Relaxed surfaces of SnPb19O20 (P4)

Miller indices refer to the conventional cell with roughly a = 12.6 Å, c = 5.3 Å. A slab's termination, or an adsorbate's site, needn't be the most stable one. Unless it was free, the lattice is the bulk crystal's, which may come from another functional.

A (001) slab (40 O, 38 Pb and 2 Sn atoms), relaxed in r2SCAN with the first 20 atoms held:
80
Lattice="12.5759 0 0 0 12.5759 0 0 0 22.1546" pbc="T T F"
Sn 0 0 9.489
Pb 8.828 1.245 9.623
Pb 4.992 2.512 9.618
Pb 1.245 3.748 9.623
Pb 10.064 4.992 9.618
Pb 6.288 6.288 9.625
Pb 2.512 7.584 9.618
Pb 11.331 8.828 9.623
Pb 7.584 10.064 9.618
Pb 3.748 11.331 9.623
Pb 2.49 1.248 12.53
Pb 11.327 2.49 12.53
Pb 1.248 10.086 12.53
Pb 10.086 11.327 12.53
Pb 6.288 0 12.576
Pb 7.524 3.753 12.57
Pb 3.753 5.052 12.57
Pb 0 6.288 12.576
Pb 8.823 7.524 12.57
Pb 5.052 8.823 12.57
Pb 6.288 0 7.247
Pb 2.499 1.255 7.213
Pb 11.321 2.499 7.213
Pb 7.519 3.752 7.243
Pb 3.752 5.056 7.243
Pb 0 6.288 7.247
Pb 8.823 7.519 7.243
Pb 5.056 8.823 7.243
Pb 1.255 10.076 7.213
Pb 10.076 11.321 7.213
O 4.368 0.618 8.409
O 10.756 0.607 8.433
O 0.607 1.82 8.433
O 3.105 3.144 8.396
O 9.432 3.105 8.396
O 5.626 4.404 8.433
O 11.957 4.368 8.409
O 8.172 5.626 8.433
O 4.404 6.95 8.433
O 0.618 8.208 8.409
O 6.95 8.172 8.433
O 9.471 9.432 8.396
O 3.144 9.471 8.396
O 11.969 10.756 8.433
O 1.82 11.969 8.433
O 8.208 11.957 8.409
O 6.894 1.877 8.461
O 1.877 5.682 8.461
O 10.699 6.894 8.461
O 5.682 10.699 8.461
O 4.375 0.615 13.737
O 10.752 0.609 13.75
O 0.609 1.824 13.75
O 3.11 3.149 13.723
O 9.427 3.11 13.723
O 11.961 4.375 13.737
O 0.615 8.201 13.737
O 9.466 9.427 13.723
O 3.149 9.466 13.723
O 11.967 10.752 13.75
O 1.824 11.967 13.75
O 8.201 11.961 13.737
O 6.894 1.881 13.78
O 5.63 4.406 13.755
O 8.17 5.63 13.755
O 1.881 5.682 13.78
O 4.406 6.945 13.755
O 10.695 6.894 13.78
O 6.945 8.17 13.755
O 5.682 10.695 13.78
Sn 0 0 14.823
Pb 8.836 1.244 14.948
Pb 4.992 2.509 14.94
Pb 1.244 3.74 14.948
Pb 10.066 4.992 14.94
Pb 6.288 6.288 14.947
Pb 2.509 7.584 14.94
Pb 11.332 8.836 14.948
Pb 7.584 10.066 14.94
Pb 3.74 11.332 14.948

A (100) slab (40 O, 38 Pb and 2 Sn atoms), relaxed in r2SCAN:
80
Lattice="10.6396 0 0 0 12.5759 0 0 0 26.9959" pbc="T T F"
Pb 1.989 5.614 7.201
Pb 3.414 11.944 7.164
O 0.325 4.364 7.742
O 5.103 10.73 7.653
Pb 0.313 9.039 8.033
Pb 5.098 2.752 8.137
O 2.226 10.226 8.189
O 3.218 3.985 8.283
Pb 4.165 8.726 8.252
Pb 1.242 2.375 8.375
O 4.344 0.684 8.829
O 1.024 6.99 8.789
O 0.229 0.383 9.314
O 4.94 6.698 9.415
Pb 6.054 11.492 9.535
Pb 9.933 5.145 9.556
O 0.2 9.522 10.17
O 5.053 9.528 10.211
Pb 1.503 11.462 10.249
O 0.24 3.157 10.295
O 5.151 3.178 10.284
Pb 3.794 5.116 10.353
Pb 9.52 1.202 10.879
Pb 6.35 7.506 10.897
Pb 1.569 7.691 11.027
Pb 3.74 1.387 11.083
O 0.406 5.77 11.526
O 4.954 12.1 11.594
O 5.524 5.572 11.931
O 10.486 11.898 11.884
Pb 9.407 9.959 12.102
Pb 6.533 3.606 12.228
Pb 3.998 10.036 12.279
Pb 1.251 3.665 12.364
O 0.21 8.348 12.715
O 5.068 1.961 12.815
O 10.61 1.786 12.933
O 5.258 8.17 12.883
Sn 6.155 0.078 13.312
Pb 9.656 6.374 13.25
Pb 4.336 6.202 13.745
Sn 0.835 12.497 13.684
O 10.578 4.406 14.113
O 5.291 10.79 14.063
O 10.388 10.615 14.18
O 5.53 4.227 14.281
Pb 6.571 8.911 14.632
Pb 9.318 2.54 14.717
Pb 1.213 8.97 14.768
Pb 4.087 2.617 14.893
O 5.166 0.677 15.111
O 0.204 7.004 15.065
O 10.273 0.476 15.402
O 5.726 6.805 15.47
Pb 9.06 11.189 15.913
Pb 6.888 4.885 15.969
Pb 1.03 5.07 16.099
Pb 4.2 11.374 16.116
Pb 9.114 7.459 16.643
Pb 6.823 1.114 16.747
O 5.56 9.419 16.7
O 10.471 9.398 16.712
O 10.373 3.048 16.785
O 5.52 3.054 16.826
Pb 4.613 7.431 17.44
Pb 0.734 1.084 17.461
O 10.26 5.877 17.581
O 5.549 12.193 17.682
O 6.344 5.586 18.207
O 9.664 11.892 18.167
Pb 6.561 10.2 18.621
Pb 9.485 3.85 18.744
O 8.538 8.591 18.713
O 7.546 2.35 18.807
Pb 10.418 9.824 18.859
Pb 5.632 3.536 18.963
O 10.423 1.846 19.343
O 5.644 8.212 19.254
Pb 8.734 0.632 19.832
Pb 7.309 6.962 19.795

A (101) slab (60 O, 57 Pb and 3 Sn atoms), relaxed in r2SCAN with the first 62 atoms held:
120
Lattice="12.5759 0 0 0 13.6548 0 0 0 30.3273" pbc="T T F"
O 4.374 4.709 11.485
O 10.755 4.71 11.507
Pb 1.248 1.378 11.581
Pb 4.992 6.922 11.85
O 1.821 3.591 11.981
O 8.202 3.575 11.964
Pb 5.052 0.23 12.109
Pb 8.828 5.758 12.348
O 5.681 2.429 12.499
O 11.968 2.473 12.453
Pb 8.823 12.689 12.616
Sn 0 4.559 12.709
O 9.469 1.237 12.938
O 3.148 1.275 12.922
Pb 0 11.553 13.103
Pb 3.748 3.464 13.318
O 0.615 0.114 13.428
O 6.946 0.093 13.457
Pb 3.753 10.412 13.579
Pb 7.584 2.296 13.807
O 4.405 12.619 13.935
O 10.696 12.582 13.98
Pb 7.524 9.215 14.085
Pb 11.331 1.159 14.293
O 8.171 11.407 14.447
Pb 11.327 8.037 14.54
O 1.88 11.465 14.453
Pb 2.512 0.011 14.773
O 11.96 10.243 14.92
O 5.63 10.278 14.925
Pb 2.49 6.893 15.024
Pb 6.288 12.475 15.284
O 3.107 9.109 15.385
O 9.428 9.071 15.401
Pb 6.288 5.762 15.553
Pb 10.064 11.28 15.783
O 0.608 7.9 15.934
O 6.895 7.964 15.934
Pb 10.086 4.594 15.997
Pb 1.245 10.135 16.273
O 4.374 6.781 16.384
O 10.755 6.783 16.407
Pb 1.248 3.45 16.48
Pb 4.992 8.995 16.749
O 8.202 5.648 16.864
O 1.821 5.663 16.88
Pb 5.052 2.303 17.009
Pb 8.828 7.831 17.247
O 5.681 4.501 17.399
O 11.968 4.546 17.353
Pb 8.823 1.107 17.515
Sn 0 6.631 17.609
O 3.148 3.348 17.822
O 9.469 3.31 17.838
Pb 0 13.625 18.003
Pb 3.748 5.537 18.218
O 0.615 2.186 18.328
O 6.946 2.165 18.357
Pb 3.753 12.484 18.478
Pb 7.584 4.368 18.706
O 4.405 1.037 18.834
O 10.696 1 18.88
Pb 5.251 11.754 7.071
O 5.874 0.056 7.565
Pb 8.95 10.449 7.773
O 9.468 12.603 8.069
Pb 0.052 9.51 8.315
O 6.982 11.359 8.491
Pb 3.675 8.451 8.697
O 0.592 11.69 8.67
O 4.211 10.818 8.928
Pb 7.54 13.59 8.871
Pb 7.538 7.192 9.198
O 10.741 10.441 9.289
Pb 11.242 12.604 9.431
Pb 11.347 5.955 9.631
O 8.202 9.292 9.77
O 1.89 9.435 9.786
O 5.54 8.322 9.976
Pb 2.385 11.588 9.994
Pb 2.518 4.805 10.112
O 11.997 8.105 10.108
Pb 6.255 10.406 10.395
O 9.458 6.942 10.488
O 3.098 7.007 10.475
Pb 6.285 3.68 10.645
O 0.621 5.77 11.021
O 6.877 5.947 11.008
Pb 10.093 9.105 11.041
Pb 10.075 2.52 11.106
Pb 1.249 7.964 11.481
Pb 7.513 11.382 18.858
Pb 11.327 3.223 19.207
Pb 11.288 10.211 19.242
O 8.157 13.54 19.339
O 1.894 13.477 19.364
Pb 2.513 2.077 19.684
O 5.64 12.377 19.819
O 11.925 12.36 19.804
Pb 2.547 8.948 19.873
Pb 6.275 0.912 20.206
O 9.381 11.198 20.174
Pb 6.398 7.834 20.32
O 3.203 11.067 20.315
O 0.583 10.002 20.538
O 6.873 9.984 20.569
Pb 10.037 13.355 20.689
Pb 10.174 6.754 20.846
O 10.707 8.908 21.034
Pb 1.225 12.123 21.149
Pb 1.26 5.724 21.405
O 4.556 8.594 21.385
O 8.228 7.715 21.573
Pb 5.068 10.951 21.622
O 1.767 7.972 21.743
Pb 8.798 9.853 22.008
O 11.948 6.809 22.197
Sn 12.47 8.86 22.386
O 3.004 5.672 22.621
Pb 3.485 7.637 23.214

A (132) slab (100 O, 95 Pb and 5 Sn atoms), relaxed in r2SCAN with the first 80 atoms held:
200
Lattice="18.5635 0 0 -3.049 20.499 0 0 0 24.441" pbc="T T F"
Sn 16.735 3.04 10.326
Pb 13.314 1.066 10.44
Pb 1.515 5.142 10.435
Pb 4.973 7.23 10.425
Pb 8.347 9.275 10.422
Pb 11.737 11.318 10.414
Pb 15.171 13.354 10.439
Pb 6.81 19.472 10.442
O 17.857 1.173 10.522
O 2.719 3.18 10.51
Pb 0.046 15.384 10.453
Pb 3.432 17.432 10.453
O 11.446 19.59 10.53
O 6.162 5.242 10.554
O 9.559 7.279 10.591
O 12.928 9.343 10.57
O 16.342 11.353 10.561
O 1.239 13.385 10.551
O 4.645 15.425 10.598
O 8.019 17.487 10.554
O 1.858 0.728 11.635
O 5.27 2.799 11.647
O 15.493 8.892 11.64
O 14.024 19.19 11.632
O 8.714 4.814 11.679
O 12.137 6.868 11.66
O 0.337 10.975 11.693
Pb 4.978 11.053 11.739
O 3.821 13.068 11.665
Pb 8.352 13.086 11.736
O 7.112 15.047 11.666
O 10.582 17.163 11.679
Pb 6.452 0.796 11.773
Pb 9.887 2.824 11.795
Pb 13.331 4.874 11.76
Pb 16.704 6.907 11.757
Pb 1.546 9.002 11.787
Pb 11.772 15.174 11.767
Pb 15.207 17.202 11.789
Pb 0.022 19.252 11.787
Sn 5.166 14.557 12.537
Pb 18.392 0.293 12.633
Pb 3.218 2.336 12.625
Pb 6.652 4.372 12.65
Pb 8.51 16.659 12.646
Pb 11.968 18.747 12.636
Pb 10.09 6.402 12.664
Pb 13.477 8.45 12.664
Pb 16.854 10.49 12.653
O 2.927 10.608 12.741
Pb 1.745 12.583 12.65
O 6.289 12.69 12.733
O 9.714 14.696 12.721
O 4.409 0.36 12.781
O 7.822 2.371 12.772
O 11.283 4.403 12.762
O 14.689 6.443 12.809
O -0.501 8.505 12.765
O 13.157 16.759 12.765
O -2.009 18.796 12.802
O 5.505 10.207 13.843
O 8.853 12.244 13.846
O 10.381 1.993 13.904
Pb 15.022 2.071 13.95
Pb -0.168 4.104 13.947
O 13.865 4.086 13.876
O 17.156 6.064 13.877
O 2.062 8.181 13.89
O 12.265 14.315 13.858
O 15.709 16.331 13.89
O 0.568 18.385 13.871
O 3.924 20.408 13.851
Pb 11.59 0.02 13.998
Pb 3.253 6.192 13.978
Pb 6.688 8.22 14
Pb 10.066 10.269 13.998
Pb 13.447 12.313 13.984
Pb -1.681 14.341 14.006
Pb 1.762 16.391 13.971
Pb 5.136 18.424 13.968
O 5.404 10.557 7.239
O 8.587 12.471 7.236
O 6.804 0.249 7.258
Pb 11.385 0.324 7.324
O 10.242 2.266 7.281
Pb 14.808 2.394 7.291
O 13.661 4.331 7.282
Pb -0.364 4.452 7.291
O 17.019 6.368 7.288
Pb 3.054 6.526 7.317
O 1.886 8.451 7.307
Pb 6.484 8.548 7.279
Pb 9.861 10.582 7.276
Pb 13.26 12.679 7.297
O 12.091 14.607 7.282
Pb -1.871 14.718 7.318
O 15.528 16.653 7.267
Pb 1.521 16.771 7.315
O 0.346 18.702 7.262
Pb 4.901 18.799 7.303
Pb 3.334 10.008 8.134
Pb 10.048 14.051 8.119
Pb 8.22 1.751 8.19
Pb 11.649 3.785 8.2
Pb -0.127 7.897 8.207
Sn 6.757 11.914 8.154
Pb 13.52 16.126 8.189
Pb -1.64 18.171 8.206
Pb 1.749 20.23 8.185
Pb 15.051 5.823 8.263
O 4.462 8.125 8.331
O 7.829 10.129 8.35
O 11.188 12.176 8.309
O 12.798 1.892 8.356
O 16.204 3.922 8.399
O 1.015 6 8.358
O 14.656 14.235 8.361
O -0.496 16.28 8.393
O 2.879 18.342 8.387
O 6.292 20.349 8.368
O 15.388 1.564 9.44
O 0.109 3.544 9.439
O 7.017 7.677 9.406
O 10.378 9.721 9.409
O 13.769 11.792 9.422
O 2.084 15.86 9.438
O 5.445 17.885 9.424
Pb 1.358 1.589 9.528
Pb 4.776 3.675 9.543
O 3.581 5.669 9.451
O -1.342 13.81 9.455
Pb 3.273 13.877 9.534
Pb 6.648 15.909 9.532
O 8.856 19.97 9.473
Pb 13.48 20.042 9.53
Pb 8.208 5.696 9.567
Pb 11.586 7.745 9.564
Pb 14.961 9.793 9.55
Pb -0.168 11.823 9.571
Pb 10.052 17.995 9.562
Sn 15.217 5.562 14.771
Pb 8.346 1.486 14.884
O 12.977 1.618 14.949
Pb 11.803 3.586 14.881
O 16.342 3.696 14.937
O 1.203 5.704 14.935
Pb -0.005 7.658 14.877
Pb 3.457 9.746 14.865
Pb 6.836 11.789 14.865
Pb 10.225 13.836 14.854
Pb 13.66 15.868 14.881
Pb -1.463 17.897 14.897
Pb 1.923 19.942 14.902
O 4.639 7.766 14.975
O 8.038 9.806 15.009
O 11.409 11.867 14.988
O 14.819 13.88 14.978
O -0.28 15.912 14.976
O 3.128 17.946 15.006
O 6.502 20.013 14.979
O 15.554 1.215 16.029
O 0.345 3.245 16.03
O 3.759 5.317 16.043
O 13.981 11.415 16.037
O 7.189 7.347 16.075
O 10.611 9.387 16.059
O -1.193 13.501 16.083
O 2.307 15.578 16.053
O 5.604 17.563 16.054
O 9.069 19.696 16.073
Pb 4.893 3.42 16.247
Pb -0.045 11.613 16.229
Pb 3.419 13.665 16.208
Pb 6.772 15.686 16.208
Pb 10.202 17.8 16.222
Pb 1.489 1.359 16.268
Pb 8.32 5.453 16.27
Pb 11.76 7.485 16.27
Pb 15.132 9.515 16.26
Pb 13.631 19.822 16.273
Sn 3.654 17.069 17.006
Pb 13.511 0.753 17.105
Pb 16.885 2.798 17.104
Pb 1.716 4.83 17.09
Pb 5.149 6.875 17.12
Pb 8.587 8.908 17.138
Pb 11.974 10.951 17.129
Pb 15.349 12.986 17.126
O 1.387 13.14 17.098
Pb 0.255 15.075 17.12
O 4.76 15.234 17.139
O 8.192 17.244 17.091
Pb 7.001 19.145 17.118
O 18.06 0.857 17.21
O 2.883 2.905 17.166
O 6.294 4.934 17.174
O 9.727 6.966 17.181
O 13.137 9.017 17.203
O 16.531 11.07 17.174
O 11.615 19.315 17.169
